Relaxed structures: Sr3BSbO3

In Sr3BSbO3, one Sb atom in 6 was replaced by Ge or Bi. All runs used one cell of 48 atoms, in which the atoms and the lattice relaxed.

Sr3BSbO3 (P63/mmc), relaxed in r2SCAN+rVV10:
{"group": "P6_3/mmc", "cell": {"a": 5.325, "c": 13.589}, "sites": [["B", "2d", "1/3", "2/3", 0.75], ["O", "6h", 0.0334, 0.5167, 0.75], ["Sb", "2a", 0, 0, 0], ["Sr", "2b", 0, 0, 0.25], ["Sr", "4f", "1/3", "2/3", 0.1108]]}

Ge substituting for Sb in Sr3BSbO3 (P63/mmc), 1 in 6, spin-polarized, relaxed in r2SCAN:
{"group": "P-31m", "cell": {"a": 9.24, "c": 13.668}, "sites": [["B", "6k", 0, 0.3339, 0.7504], ["Ge", "1a", 0, 0, 0], ["O", "6k", 0, 0.4836, 0.7508], ["O", "12l", 0.1497, 0.3337, 0.7502], ["Sb", "1b", 0, 0, 0.5], ["Sb", "2c", "1/3", "2/3", 0], ["Sb", "2d", "1/3", "2/3", 0.5], ["Sr", "2e", 0, 0, 0.2486], ["Sr", "4h", "1/3", "2/3", 0.2497], ["Sr", "6k", 0, 0.3298, 0.111], ["Sr", "6k", 0, 0.333, 0.3888]]}

Ge substituting for Sb in Sr3BSbO3 (P63/mmc), 1 in 6, spin-polarized, relaxed in PBEsol:
{"group": "P-31m", "cell": {"a": 9.185, "c": 13.503}, "sites": [["B", "6k", 0, 0.3339, 0.7505], ["Ge", "1a", 0, 0, 0], ["O", "6k", 0, 0.4848, 0.7509], ["O", "12l", 0.1509, 0.3337, 0.7502], ["Sb", "1b", 0, 0, 0.5], ["Sb", "2c", "1/3", "2/3", 0], ["Sb", "2d", "1/3", "2/3", 0.5], ["Sr", "2e", 0, 0, 0.2486], ["Sr", "4h", "1/3", "2/3", 0.2497], ["Sr", "6k", 0, 0.3299, 0.1105], ["Sr", "6k", 0, 0.3331, 0.3892]]}

Ge substituting for Sb in Sr3BSbO3 (P63/mmc), 1 in 6, spin-polarized, relaxed in r2SCAN+rVV10:
{"group": "P-31m", "cell": {"a": 9.208, "c": 13.586}, "sites": [["B", "6k", 0, 0.3339, 0.7505], ["Ge", "1a", 0, 0, 0], ["O", "6k", 0, 0.484, 0.7509], ["O", "12l", 0.1501, 0.3337, 0.7502], ["Sb", "1b", 0, 0, 0.5], ["Sb", "2c", "1/3", "2/3", 0], ["Sb", "2d", "1/3", "2/3", 0.5], ["Sr", "2e", 0, 0, 0.2486], ["Sr", "4h", "1/3", "2/3", 0.2497], ["Sr", "6k", 0, 0.3297, 0.1104], ["Sr", "6k", 0, 0.3331, 0.3891]]}

Bi substituting for Sb in Sr3BSbO3 (P63/mmc), 1 in 6, relaxed in r2SCAN:
{"group": "P-31m", "cell": {"a": 9.262, "c": 13.703}, "sites": [["B", "6k", 0, 0.3332, 0.7494], ["Bi", "1a", 0, 0, 0], ["O", "6k", 0, 0.4827, 0.7494], ["O", "12l", 0.1495, 0.3334, 0.7493], ["Sb", "1b", 0, 0, 0.5], ["Sb", "2c", "1/3", "2/3", 0], ["Sb", "2d", "1/3", "2/3", 0.5], ["Sr", "2e", 0, 0, 0.2511], ["Sr", "4h", "1/3", "2/3", 0.2505], ["Sr", "6k", 0, 0.3334, 0.3891], ["Sr", "6k", 0, 0.3348, 0.1121]]}

Bi substituting for Sb in Sr3BSbO3 (P63/mmc), 1 in 6, relaxed in PBEsol:
{"group": "P-31m", "cell": {"a": 9.204, "c": 13.539}, "sites": [["B", "6k", 0, 0.3332, 0.7493], ["Bi", "1a", 0, 0, 0], ["O", "6k", 0, 0.4839, 0.7493], ["O", "12l", 0.1508, 0.3334, 0.7492], ["Sb", "1b", 0, 0, 0.5], ["Sb", "2c", "1/3", "2/3", 0], ["Sb", "2d", "1/3", "2/3", 0.5], ["Sr", "2e", 0, 0, 0.2513], ["Sr", "4h", "1/3", "2/3", 0.2506], ["Sr", "6k", 0, 0.3334, 0.3896], ["Sr", "6k", 0, 0.3349, 0.1117]]}

Bi substituting for Sb in Sr3BSbO3 (P63/mmc), 1 in 6, relaxed in r2SCAN+rVV10:
{"group": "P-31m", "cell": {"a": 9.229, "c": 13.618}, "sites": [["B", "6k", 0, 0.3332, 0.7494], ["Bi", "1a", 0, 0, 0], ["O", "6k", 0, 0.4831, 0.7494], ["O", "12l", 0.15, 0.3334, 0.7493], ["Sb", "1b", 0, 0, 0.5], ["Sb", "2c", "1/3", "2/3", 0], ["Sb", "2d", "1/3", "2/3", 0.5], ["Sr", "2e", 0, 0, 0.2511], ["Sr", "4h", "1/3", "2/3", 0.2505], ["Sr", "6k", 0, 0.3334, 0.3895], ["Sr", "6k", 0, 0.3348, 0.1117]]}
